Relaxed structures from a DFT study of the etch step (*N)2(*NH)SiF + CH3F(g) → (*N)2SiF2 + *NH(CH3) (CH3F breaking the Si-N back bond (to *NH)) on β-Si3N4(0001) with 6.0 F and 6.0 NH per nm²

They can include metastable forms, forms that only their symmetry keeps from distorting, and reference structures, such as a clean host or a free molecule. Many lattices were held, and may come from another functional. Learned potentials proposed many of the starting structures, and made any amorphous part.

A slab (1 C, 10 F, 30 H, 60 N and 45 Si atoms), relaxed in r2SCAN+rVV10 with the first 60 atoms held:
146
Lattice="13.1581 0 0 -6.5791 11.3953 0 0 0 25" pbc="T T F"
H 10.907 0.976 6
H 6.859 1.361 6
H 1.971 1.461 6
H 4.328 4.775 6
H 0.28 5.159 6
H 8.55 5.26 6
H -2.251 8.573 6
H 6.859 8.958 6
H 1.971 9.058 6
H 4.546 1.866 6.36
H -0.657 2.727 6.36
H 9.269 3.005 6.359
H -2.033 5.664 6.36
H 5.922 6.525 6.36
H 2.689 6.803 6.359
H 4.546 9.463 6.36
H -0.657 10.323 6.36
H -3.89 10.602 6.359
N 8.772 0 7.197
Si 10.487 0.212 7.197
Si 7.731 1.379 7.197
Si 1.52 2.207 7.197
N -0.203 2.392 7.197
N 4.609 2.426 7.197
N 8.752 2.779 7.197
N 2.193 3.798 7.197
Si 3.908 4.011 7.197
Si 1.152 5.177 7.197
Si 8.099 6.006 7.197
N -1.97 6.225 7.197
N 6.376 6.191 7.197
N 2.173 6.577 7.197
N -4.386 7.597 7.197
Si -2.672 7.809 7.197
Si 7.731 8.975 7.197
Si 1.52 9.804 7.197
N -0.203 9.989 7.197
N 4.609 10.023 7.197
N -4.406 10.375 7.197
N 4.386 0 8.649
N 10.985 1.02 8.649
N 1.97 1.372 8.649
N 6.783 1.406 8.649
Si 5.059 1.591 8.649
Si -1.152 2.42 8.649
Si 9.251 3.586 8.649
N -2.193 3.799 8.649
N 4.406 4.818 8.649
N 0.203 5.205 8.649
N 8.549 5.171 8.649
Si -1.52 5.389 8.649
Si 5.427 6.218 8.649
Si 2.672 7.384 8.649
N 4.386 7.597 8.649
N -2.173 8.617 8.649
N 1.97 8.969 8.649
N 6.782 9.003 8.649
Si 5.059 9.188 8.649
Si -1.152 10.017 8.649
Si -3.908 11.183 8.649
N 8.772 0 10.101
Si 10.488 0.203 10.091
Si 7.739 1.385 10.091
Si 1.511 2.211 10.091
N -0.218 2.387 10.103
N 4.621 2.416 10.103
N 8.755 2.794 10.103
N 2.193 3.799 10.103
Si 3.909 4.001 10.091
Si 1.16 5.185 10.092
Si 8.09 6.01 10.091
N -1.957 6.215 10.104
N 6.361 6.184 10.103
N 2.176 6.593 10.104
N -4.385 7.596 10.101
Si -2.669 7.799 10.092
Si 7.739 8.981 10.091
Si 1.51 9.808 10.092
N -0.218 9.984 10.104
N 4.621 10.013 10.105
N -4.403 10.39 10.105
N 10.944 1.035 11.531
N 1.998 1.399 11.533
N 6.791 1.37 11.534
N 4.371 4.828 11.534
N 0.214 5.17 11.536
N 8.576 5.197 11.534
N -2.209 8.627 11.535
N 1.998 8.997 11.536
N 6.792 8.96 11.531
Si 5.075 1.588 11.569
Si -1.162 2.406 11.569
Si 9.244 3.601 11.569
Si -1.502 5.388 11.57
Si 5.419 6.206 11.569
Si 2.667 7.402 11.57
Si 5.078 9.188 11.573
Si -1.163 10.004 11.57
Si -3.917 11.196 11.573
N 4.384 0 11.672
N -2.192 3.799 11.674
N 4.387 7.597 11.672
N -0.138 2.349 12.944
N 4.614 2.502 12.943
N 8.682 2.746 12.942
N 6.44 6.146 12.943
N -1.963 6.3 12.944
N 2.107 6.547 12.945
N -0.141 9.949 12.943
N 4.623 10.107 12.945
N -4.485 10.343 12.946
Si 10.464 0.233 12.976
Si 7.726 1.35 12.977
Si 1.55 2.221 12.974
Si 3.888 4.029 12.978
Si 1.15 5.152 12.978
Si 8.127 6.016 12.977
Si -2.692 7.827 12.979
Si 7.724 8.942 12.977
Si 1.546 9.815 12.98
N 8.772 0 13.127
N 2.194 3.802 13.129
N -4.383 7.596 13.126
H 4.641 1.977 13.81
H -0.607 2.589 13.81
H 9.12 3.033 13.81
H -1.935 5.777 13.812
H 5.977 6.407 13.806
H 2.545 6.836 13.812
H 4.75 9.63 13.831
H -0.61 10.177 13.812
H -4.112 10.672 13.83
F 10.903 1.097 14.246
F 2.069 1.41 14.249
F 6.752 8.881 14.239
F 6.771 1.327 14.256
F 4.345 4.867 14.258
F 0.194 5.124 14.258
F 8.629 5.199 14.254
F -2.23 8.663 14.258
F 2.037 8.998 14.26
F 6.573 11.251 15.674
H 0.659 1.653 16.325
H 12.05 1.359 16.461
C -0.114 0.919 16.564
H 0.029 0.539 17.578

A slab (1 C, 10 F, 30 H, 60 N and 45 Si atoms), relaxed in r2SCAN+rVV10 with the first 60 atoms held:
146
Lattice="13.1581 0 0 -6.5791 11.3953 0 0 0 25" pbc="T T F"
H 10.907 0.976 6
H 6.859 1.361 6
H 1.971 1.461 6
H 4.328 4.775 6
H 0.28 5.159 6
H 8.55 5.26 6
H -2.251 8.573 6
H 6.859 8.958 6
H 1.971 9.058 6
H 4.546 1.866 6.36
H -0.657 2.727 6.36
H 9.269 3.005 6.359
H -2.033 5.664 6.36
H 5.922 6.525 6.36
H 2.689 6.803 6.359
H 4.546 9.463 6.36
H -0.657 10.323 6.36
H -3.89 10.602 6.359
N 8.772 0 7.197
Si 10.487 0.212 7.197
Si 7.731 1.379 7.197
Si 1.52 2.207 7.197
N -0.203 2.392 7.197
N 4.609 2.426 7.197
N 8.752 2.779 7.197
N 2.193 3.798 7.197
Si 3.908 4.011 7.197
Si 1.152 5.177 7.197
Si 8.099 6.006 7.197
N -1.97 6.225 7.197
N 6.376 6.191 7.197
N 2.173 6.577 7.197
N -4.386 7.597 7.197
Si -2.672 7.809 7.197
Si 7.731 8.975 7.197
Si 1.52 9.804 7.197
N -0.203 9.989 7.197
N 4.609 10.023 7.197
N -4.406 10.375 7.197
N 4.386 0 8.649
N 10.985 1.02 8.649
N 1.97 1.372 8.649
N 6.783 1.406 8.649
Si 5.059 1.591 8.649
Si -1.152 2.42 8.649
Si 9.251 3.586 8.649
N -2.193 3.799 8.649
N 4.406 4.818 8.649
N 0.203 5.205 8.649
N 8.549 5.171 8.649
Si -1.52 5.389 8.649
Si 5.427 6.218 8.649
Si 2.672 7.384 8.649
N 4.386 7.597 8.649
N -2.173 8.617 8.649
N 1.97 8.969 8.649
N 6.782 9.003 8.649
Si 5.059 9.188 8.649
Si -1.152 10.017 8.649
Si -3.908 11.183 8.649
Si 10.495 0.19 10.092
Si 7.743 1.376 10.084
Si 1.506 2.188 10.135
N -0.235 2.387 10.124
N 4.618 2.423 10.09
N 8.759 2.786 10.099
N 2.179 3.785 10.118
Si 3.898 4.001 10.093
Si 1.162 5.179 10.099
Si 8.084 6.01 10.089
N -1.951 6.225 10.098
N 6.36 6.17 10.101
N 2.18 6.584 10.094
N 8.771 7.594 10.098
Si -2.673 7.807 10.09
Si 7.747 8.986 10.09
Si 1.506 9.804 10.09
N -0.218 9.985 10.101
N 4.635 10.015 10.104
N -4.391 10.387 10.1
N 2.204 11.39 10.097
N 6.798 1.357 11.515
Si -1.25 2.401 11.532
N 4.334 4.827 11.536
N 8.555 5.198 11.536
Si 2.712 7.411 11.531
N -2.213 8.626 11.53
N 1.985 8.976 11.524
N 6.816 8.984 11.542
N 4.394 0.023 11.643
N 10.962 0.991 11.58
N 1.936 1.365 11.591
Si 5.089 1.609 11.554
Si 9.217 3.611 11.562
N 10.94 3.822 11.619
N 0.231 5.207 11.579
Si -1.508 5.418 11.564
Si 5.41 6.177 11.564
N 4.421 7.594 11.607
Si 5.105 9.171 11.556
Si -1.177 10.013 11.562
Si -3.902 11.195 11.573
H -0.033 3.668 12.572
N 4.707 2.554 12.915
N 8.7 2.719 12.93
N 6.421 6.137 12.945
N -1.99 6.301 12.938
N 2.256 6.552 12.92
N -0.172 9.924 12.94
N 4.584 10.03 12.932
N -4.345 10.268 12.935
Si 10.42 0.142 12.992
Si 7.719 1.334 12.963
N -0.205 2.73 12.955
Si 3.844 4.003 12.988
Si 1.253 5.221 13.008
Si 8.106 6.011 12.984
Si -2.71 7.838 12.981
Si 7.753 8.958 12.988
Si 1.509 9.779 12.969
N 8.76 7.581 13.137
N 2.153 11.356 13.081
Si 1.535 2.01 13.181
N 2.138 3.752 13.187
H 4.628 1.988 13.752
H 9.033 3.074 13.819
H -1.903 5.812 13.821
H 5.935 6.301 13.819
H 2.667 6.878 13.786
H 4.713 9.544 13.811
H -0.639 10.144 13.813
H -4.06 10.681 13.817
F 0.638 0.782 13.859
F 2.721 1.547 14.229
F 6.787 1.32 14.253
C -0.783 2.949 14.327
H -1.748 3.453 14.255
F 4.318 4.866 14.253
F 8.607 5.173 14.25
F 0.319 5.47 14.281
F -2.226 8.631 14.275
F 2 8.972 14.254
F 6.791 8.978 14.259
F 10.796 0.849 14.356
H -0.887 2.001 14.821
H -0.097 3.571 14.894

A slab (1 C, 10 F, 30 H, 60 N and 45 Si atoms), relaxed in r2SCAN+rVV10 with the first 60 atoms held:
146
Lattice="13.1581 0 0 -6.5791 11.3953 0 0 0 25" pbc="T T F"
H 10.907 0.976 6
H 6.859 1.361 6
H 1.971 1.461 6
H 4.328 4.775 6
H 0.28 5.159 6
H 8.55 5.26 6
H -2.251 8.573 6
H 6.859 8.958 6
H 1.971 9.058 6
H 4.546 1.866 6.36
H -0.657 2.727 6.36
H 9.269 3.005 6.359
H -2.033 5.664 6.36
H 5.922 6.525 6.36
H 2.689 6.803 6.359
H 4.546 9.463 6.36
H -0.657 10.323 6.36
H -3.89 10.602 6.359
N 8.772 0 7.197
Si 10.487 0.212 7.197
Si 7.731 1.379 7.197
Si 1.52 2.207 7.197
N -0.203 2.392 7.197
N 4.609 2.426 7.197
N 8.752 2.779 7.197
N 2.193 3.798 7.197
Si 3.908 4.011 7.197
Si 1.152 5.177 7.197
Si 8.099 6.006 7.197
N -1.97 6.225 7.197
N 6.376 6.191 7.197
N 2.173 6.577 7.197
N -4.386 7.597 7.197
Si -2.672 7.809 7.197
Si 7.731 8.975 7.197
Si 1.52 9.804 7.197
N -0.203 9.989 7.197
N 4.609 10.023 7.197
N -4.406 10.375 7.197
N 4.386 0 8.649
N 10.985 1.02 8.649
N 1.97 1.372 8.649
N 6.783 1.406 8.649
Si 5.059 1.591 8.649
Si -1.152 2.42 8.649
Si 9.251 3.586 8.649
N -2.193 3.799 8.649
N 4.406 4.818 8.649
N 0.203 5.205 8.649
N 8.549 5.171 8.649
Si -1.52 5.389 8.649
Si 5.427 6.218 8.649
Si 2.672 7.384 8.649
N 4.386 7.597 8.649
N -2.173 8.617 8.649
N 1.97 8.969 8.649
N 6.782 9.003 8.649
Si 5.059 9.188 8.649
Si -1.152 10.017 8.649
Si -3.908 11.183 8.649
Si 10.516 0.21 10.116
Si 7.742 1.366 10.082
Si 1.502 2.198 10.121
N 4.635 2.423 10.095
N 8.726 2.786 10.083
N 2.187 3.787 10.112
Si 3.902 3.995 10.083
Si 1.156 5.171 10.087
Si 8.075 6.009 10.089
N -1.956 6.247 10.078
N 6.35 6.18 10.105
N 2.176 6.575 10.087
N 8.764 7.591 10.1
Si -2.682 7.812 10.081
Si 7.734 8.973 10.088
Si 1.523 9.797 10.097
N -0.205 9.972 10.099
N 4.632 10.014 10.108
N -4.389 10.364 10.084
N 2.215 11.388 10.117
N -0.234 2.371 10.196
N 2.134 1.371 11.499
N 6.804 1.355 11.525
Si 9.193 3.613 11.532
N 10.882 3.856 11.473
N 4.335 4.828 11.527
N 0.192 5.153 11.521
N 8.518 5.196 11.538
Si -1.523 5.403 11.517
N -2.224 8.629 11.527
N 1.985 8.951 11.533
N 6.796 8.973 11.537
Si -3.848 11.141 11.53
N 10.983 1.01 11.604
Si 5.096 1.591 11.551
Si 5.403 6.188 11.569
Si 2.671 7.359 11.556
N 4.386 7.582 11.65
Si 5.077 9.166 11.564
Si -1.142 9.979 11.567
Si -1.255 2.477 11.695
N -2.146 11.382 11.659
N 4.666 2.543 12.909
N 8.712 2.719 12.917
N -1.971 6.285 12.918
N 2.168 6.418 12.892
N 4.587 10.038 12.944
N -4.392 10.291 12.913
Si 10.437 0.163 13.008
Si 7.739 1.33 12.962
Si 3.841 4.022 12.962
Si 1.121 5.073 12.966
Si 8.093 6.005 12.99
N 6.406 6.142 12.959
Si -2.707 7.81 12.966
Si 7.741 8.946 12.973
Si 1.534 9.766 12.977
N -0.149 9.888 12.954
Si 1.889 1.963 13.079
N 8.76 7.576 13.127
N 2.163 11.349 13.104
N 2.126 3.668 13.154
N -0.87 3.02 13.347
F 0.565 1.129 13.41
H -1.518 3.79 13.385
H 4.791 2.059 13.79
H 9.131 3.025 13.788
H -1.697 5.89 13.81
H 5.931 6.397 13.817
H 2.528 6.744 13.783
H 4.614 9.506 13.806
H -0.617 10.151 13.814
H -3.904 10.539 13.767
F 2.782 1.324 14.249
F 6.78 1.331 14.241
F 2.046 8.933 14.239
F 4.261 4.846 14.26
F 8.593 5.172 14.256
F 0.279 5.328 14.299
F -2.234 8.617 14.259
F 6.795 8.961 14.257
F 10.794 0.863 14.382
C -0.536 2.762 14.773
H 0.486 3.06 15.024
H -0.685 1.742 15.086
H -1.192 3.401 15.37

A slab (1 C, 10 F, 30 H, 60 N and 45 Si atoms), relaxed in r2SCAN+rVV10 with the first 60 atoms held:
146
Lattice="13.1581 0 0 -6.5791 11.3953 0 0 0 25" pbc="T T F"
H 10.907 0.976 6
H 6.859 1.361 6
H 1.971 1.461 6
H 4.328 4.775 6
H 0.28 5.159 6
H 8.55 5.26 6
H -2.251 8.573 6
H 6.859 8.958 6
H 1.971 9.058 6
H 4.546 1.866 6.36
H -0.657 2.727 6.36
H 9.269 3.005 6.359
H -2.033 5.664 6.36
H 5.922 6.525 6.36
H 2.689 6.803 6.359
H 4.546 9.463 6.36
H -0.657 10.323 6.36
H -3.89 10.602 6.359
N 8.772 0 7.197
Si 10.487 0.212 7.197
Si 7.731 1.379 7.197
Si 1.52 2.207 7.197
N -0.203 2.392 7.197
N 4.609 2.426 7.197
N 8.752 2.779 7.197
N 2.193 3.798 7.197
Si 3.908 4.011 7.197
Si 1.152 5.177 7.197
Si 8.099 6.006 7.197
N -1.97 6.225 7.197
N 6.376 6.191 7.197
N 2.173 6.577 7.197
N -4.386 7.597 7.197
Si -2.672 7.809 7.197
Si 7.731 8.975 7.197
Si 1.52 9.804 7.197
N -0.203 9.989 7.197
N 4.609 10.023 7.197
N -4.406 10.375 7.197
N 4.386 0 8.649
N 10.985 1.02 8.649
N 1.97 1.372 8.649
N 6.783 1.406 8.649
Si 5.059 1.591 8.649
Si -1.152 2.42 8.649
Si 9.251 3.586 8.649
N -2.193 3.799 8.649
N 4.406 4.818 8.649
N 0.203 5.205 8.649
N 8.549 5.171 8.649
Si -1.52 5.389 8.649
Si 5.427 6.218 8.649
Si 2.672 7.384 8.649
N 4.386 7.597 8.649
N -2.173 8.617 8.649
N 1.97 8.969 8.649
N 6.782 9.003 8.649
Si 5.059 9.188 8.649
Si -1.152 10.017 8.649
Si -3.908 11.183 8.649
N 8.772 0.002 10.104
Si 10.489 0.203 10.093
Si 7.739 1.387 10.092
Si 1.508 2.21 10.092
N -0.218 2.387 10.101
N 4.622 2.415 10.104
N 8.753 2.795 10.101
N 2.192 3.798 10.104
Si 3.908 3.999 10.091
Si 1.159 5.184 10.093
Si 8.089 6.008 10.093
N -1.958 6.214 10.101
N 6.361 6.184 10.102
N 2.177 6.592 10.102
N -4.385 7.596 10.104
Si -2.668 7.798 10.092
Si 7.741 8.982 10.091
Si 1.509 9.81 10.091
N -0.219 9.986 10.104
N 4.62 10.012 10.102
N -4.401 10.39 10.104
N 10.956 1.024 11.539
N 1.987 1.398 11.539
N 6.796 1.379 11.54
N 4.37 4.825 11.535
N 0.214 5.178 11.539
N 8.566 5.194 11.54
N -2.203 8.619 11.54
N 1.995 8.997 11.535
N 6.794 8.968 11.534
Si 5.079 1.589 11.571
Si -1.163 2.408 11.567
Si 9.245 3.602 11.567
Si -1.504 5.385 11.567
Si 5.413 6.204 11.565
Si 2.667 7.404 11.565
Si 5.078 9.183 11.565
Si -1.163 10.001 11.571
Si -3.915 11.201 11.571
N 4.386 0 11.672
N -2.193 3.798 11.652
N 4.386 7.597 11.661
N -0.149 2.37 12.946
N 4.611 2.499 12.944
N 8.707 2.742 12.945
N 6.429 6.159 12.941
N -1.979 6.282 12.945
N 2.118 6.547 12.94
N -0.141 9.951 12.944
N 4.611 10.086 12.94
N -4.47 10.34 12.944
Si 10.471 0.221 12.981
Si 7.738 1.357 12.981
Si 1.535 2.224 12.98
Si 3.883 4.027 12.979
Si 1.153 5.159 12.981
Si 8.114 6.016 12.981
Si -2.693 7.814 12.981
Si 7.729 8.946 12.978
Si 1.546 9.817 12.979
N 8.776 0 13.132
N 2.191 3.802 13.132
N 8.771 7.594 13.133
H 4.64 1.976 13.812
H -0.62 2.706 13.781
H 9.234 2.982 13.78
H -2.032 5.707 13.781
H 5.959 6.392 13.808
H 2.551 6.841 13.808
H 4.652 9.566 13.809
H -0.609 10.187 13.812
H -4.031 10.627 13.812
F 10.936 1.028 14.276
F 6.778 1.332 14.258
F 2.036 1.405 14.258
F 4.346 4.865 14.258
F 0.22 5.159 14.276
F 8.579 5.209 14.276
F -2.233 8.657 14.258
F 6.772 8.927 14.257
F 2.04 8.998 14.259
F -2.196 3.804 14.764
C 10.928 3.804 16.169
H 10.951 2.766 16.501
H -1.354 4.35 16.522
H 10.006 4.297 16.478

A slab (1 C, 10 F, 30 H, 60 N and 45 Si atoms), relaxed in r2SCAN+rVV10 with the first 60 atoms held:
146
Lattice="13.1581 0 0 -6.5791 11.3953 0 0 0 25" pbc="T T F"
H 10.907 0.976 6
H 6.859 1.361 6
H 1.971 1.461 6
H 4.328 4.775 6
H 0.28 5.159 6
H 8.55 5.26 6
H -2.251 8.573 6
H 6.859 8.958 6
H 1.971 9.058 6
H 4.546 1.866 6.36
H -0.657 2.727 6.36
H 9.269 3.005 6.359
H -2.033 5.664 6.36
H 5.922 6.525 6.36
H 2.689 6.803 6.359
H 4.546 9.463 6.36
H -0.657 10.323 6.36
H -3.89 10.602 6.359
N 8.772 0 7.197
Si 10.487 0.212 7.197
Si 7.731 1.379 7.197
Si 1.52 2.207 7.197
N -0.203 2.392 7.197
N 4.609 2.426 7.197
N 8.752 2.779 7.197
N 2.193 3.798 7.197
Si 3.908 4.011 7.197
Si 1.152 5.177 7.197
Si 8.099 6.006 7.197
N -1.97 6.225 7.197
N 6.376 6.191 7.197
N 2.173 6.577 7.197
N -4.386 7.597 7.197
Si -2.672 7.809 7.197
Si 7.731 8.975 7.197
Si 1.52 9.804 7.197
N -0.203 9.989 7.197
N 4.609 10.023 7.197
N -4.406 10.375 7.197
N 4.386 0 8.649
N 10.985 1.02 8.649
N 1.97 1.372 8.649
N 6.783 1.406 8.649
Si 5.059 1.591 8.649
Si -1.152 2.42 8.649
Si 9.251 3.586 8.649
N -2.193 3.799 8.649
N 4.406 4.818 8.649
N 0.203 5.205 8.649
N 8.549 5.171 8.649
Si -1.52 5.389 8.649
Si 5.427 6.218 8.649
Si 2.672 7.384 8.649
N 4.386 7.597 8.649
N -2.173 8.617 8.649
N 1.97 8.969 8.649
N 6.782 9.003 8.649
Si 5.059 9.188 8.649
Si -1.152 10.017 8.649
Si -3.908 11.183 8.649
N 8.772 0 10.102
Si 10.488 0.202 10.09
Si 7.739 1.385 10.092
Si 1.509 2.211 10.092
N -0.219 2.384 10.103
N 4.622 2.417 10.103
N 8.754 2.795 10.103
N 2.193 3.798 10.103
Si 3.909 4 10.091
Si 1.159 5.184 10.092
Si 8.089 6.009 10.092
N -1.958 6.214 10.104
N 6.361 6.185 10.104
N 2.176 6.592 10.103
N -4.386 7.597 10.105
Si -2.669 7.798 10.092
Si 7.739 8.983 10.092
Si 1.509 9.808 10.091
N -0.219 9.983 10.104
N 4.623 10.014 10.103
N -4.404 10.392 10.104
N 10.949 1.028 11.534
N 1.996 1.399 11.535
N 6.792 1.373 11.535
N 4.37 4.827 11.535
N 0.214 5.17 11.536
N 8.574 5.196 11.536
N -2.21 8.625 11.536
N 1.994 8.994 11.535
N 6.793 8.97 11.536
Si 5.076 1.59 11.57
Si -1.16 2.405 11.573
Si 9.245 3.602 11.57
Si -1.502 5.386 11.57
Si 5.417 6.204 11.569
Si 2.665 7.4 11.569
Si 5.077 9.186 11.568
Si -1.164 10.002 11.569
Si -3.915 11.201 11.569
N 4.386 0 11.673
N -2.193 3.797 11.669
N 4.386 7.598 11.671
N -0.141 2.35 12.944
N 4.613 2.501 12.943
N 8.69 2.743 12.944
N 6.438 6.153 12.943
N -1.967 6.296 12.944
N 2.111 6.543 12.943
N -0.144 9.946 12.945
N 4.611 10.096 12.944
N -4.47 10.341 12.944
Si 10.459 0.228 12.973
Si 7.727 1.352 12.979
Si 1.543 2.221 12.979
Si 3.884 4.029 12.979
Si 1.147 5.151 12.982
Si 8.124 6.016 12.98
Si -2.693 7.823 12.979
Si 7.729 8.947 12.979
Si 1.542 9.813 12.978
N 2.192 3.8 13.132
N -4.386 7.596 13.132
N 2.189 11.393 13.129
H 4.631 1.975 13.809
H -0.58 2.609 13.824
H 9.142 3.02 13.809
H -1.925 5.775 13.814
H 5.968 6.378 13.813
H 2.547 6.83 13.811
H 4.608 9.561 13.804
H -0.61 10.189 13.811
H -4.008 10.611 13.804
F 2.059 1.396 14.248
F 10.911 1.067 14.254
F 6.769 1.328 14.257
F 4.347 4.869 14.255
F 0.19 5.142 14.255
F 8.616 5.198 14.258
F -2.235 8.666 14.256
F 6.773 8.932 14.26
F 2.044 8.998 14.256
H -0.046 0.622 15.658
F -0.301 2.626 15.843
C -0.262 1.358 16.433
H 11.923 1.162 16.884
H 0.524 1.364 17.189

A slab (1 C, 10 F, 30 H, 60 N and 45 Si atoms), relaxed in r2SCAN+rVV10 with the first 60 atoms held:
146
Lattice="13.1581 0 0 -6.5791 11.3953 0 0 0 25" pbc="T T F"
H 10.907 0.976 6
H 6.859 1.361 6
H 1.971 1.461 6
H 4.328 4.775 6
H 0.28 5.159 6
H 8.55 5.26 6
H -2.251 8.573 6
H 6.859 8.958 6
H 1.971 9.058 6
H 4.546 1.866 6.36
H -0.657 2.727 6.36
H 9.269 3.005 6.359
H -2.033 5.664 6.36
H 5.922 6.525 6.36
H 2.689 6.803 6.359
H 4.546 9.463 6.36
H -0.657 10.323 6.36
H -3.89 10.602 6.359
N 8.772 0 7.197
Si 10.487 0.212 7.197
Si 7.731 1.379 7.197
Si 1.52 2.207 7.197
N -0.203 2.392 7.197
N 4.609 2.426 7.197
N 8.752 2.779 7.197
N 2.193 3.798 7.197
Si 3.908 4.011 7.197
Si 1.152 5.177 7.197
Si 8.099 6.006 7.197
N -1.97 6.225 7.197
N 6.376 6.191 7.197
N 2.173 6.577 7.197
N -4.386 7.597 7.197
Si -2.672 7.809 7.197
Si 7.731 8.975 7.197
Si 1.52 9.804 7.197
N -0.203 9.989 7.197
N 4.609 10.023 7.197
N -4.406 10.375 7.197
N 4.386 0 8.649
N 10.985 1.02 8.649
N 1.97 1.372 8.649
N 6.783 1.406 8.649
Si 5.059 1.591 8.649
Si -1.152 2.42 8.649
Si 9.251 3.586 8.649
N -2.193 3.799 8.649
N 4.406 4.818 8.649
N 0.203 5.205 8.649
N 8.549 5.171 8.649
Si -1.52 5.389 8.649
Si 5.427 6.218 8.649
Si 2.672 7.384 8.649
N 4.386 7.597 8.649
N -2.173 8.617 8.649
N 1.97 8.969 8.649
N 6.782 9.003 8.649
Si 5.059 9.188 8.649
Si -1.152 10.017 8.649
Si -3.908 11.183 8.649
N 8.772 0 10.102
Si 10.488 0.202 10.091
Si 7.739 1.385 10.091
Si 1.511 2.211 10.091
N -0.217 2.388 10.102
N 4.621 2.416 10.103
N 8.755 2.794 10.103
N 2.193 3.799 10.103
Si 3.91 4.001 10.092
Si 1.16 5.184 10.091
Si 8.09 6.01 10.091
N -1.958 6.214 10.103
N 6.362 6.183 10.102
N 2.177 6.593 10.104
N -4.385 7.596 10.101
Si -2.669 7.799 10.092
Si 7.739 8.981 10.09
Si 1.51 9.808 10.092
N -0.218 9.986 10.103
N 4.619 10.012 10.105
N -4.402 10.39 10.105
N 10.946 1.033 11.532
N 1.997 1.399 11.535
N 6.792 1.37 11.534
N 4.371 4.828 11.535
N 0.214 5.171 11.535
N 8.576 5.196 11.533
N -2.208 8.627 11.535
N 1.998 8.997 11.535
N 6.792 8.959 11.53
Si 5.076 1.588 11.569
Si -1.162 2.406 11.567
Si 9.244 3.601 11.569
Si -1.502 5.388 11.569
Si 5.419 6.205 11.569
Si 2.667 7.402 11.57
Si 5.078 9.187 11.572
Si -1.162 10.005 11.57
Si -3.917 11.196 11.574
N 4.384 0 11.673
N -2.192 3.799 11.673
N 4.388 7.596 11.672
N -0.139 2.354 12.941
N 4.613 2.501 12.943
N 8.684 2.746 12.942
N 6.44 6.145 12.943
N -1.963 6.3 12.943
N 2.107 6.547 12.945
N -0.139 9.951 12.942
N 4.623 10.105 12.945
N -4.485 10.342 12.947
Si 10.468 0.233 12.979
Si 7.728 1.349 12.977
Si 1.549 2.222 12.975
Si 3.888 4.029 12.979
Si 1.15 5.153 12.978
Si 8.127 6.016 12.977
Si -2.692 7.827 12.979
Si 7.724 8.941 12.976
Si 1.548 9.816 12.98
N 8.775 0 13.128
N 2.194 3.802 13.13
N -4.382 7.595 13.125
H 4.637 1.975 13.81
H -0.61 2.618 13.799
H 9.126 3.029 13.809
H -1.942 5.775 13.81
H 5.978 6.407 13.806
H 2.548 6.834 13.811
H 4.747 9.626 13.83
H -0.608 10.182 13.811
H -4.11 10.669 13.83
F 6.75 8.874 14.237
F 10.913 1.09 14.251
F 6.772 1.325 14.256
F 2.062 1.412 14.253
F 4.346 4.868 14.258
F 0.193 5.122 14.258
F 8.631 5.199 14.254
F -2.23 8.664 14.257
F 2.038 8.999 14.26
F 6.614 11.205 15.667
H -0.138 1.803 15.981
C -0.029 0.878 16.551
H 0.895 0.908 17.133
H 12.266 0.738 17.206
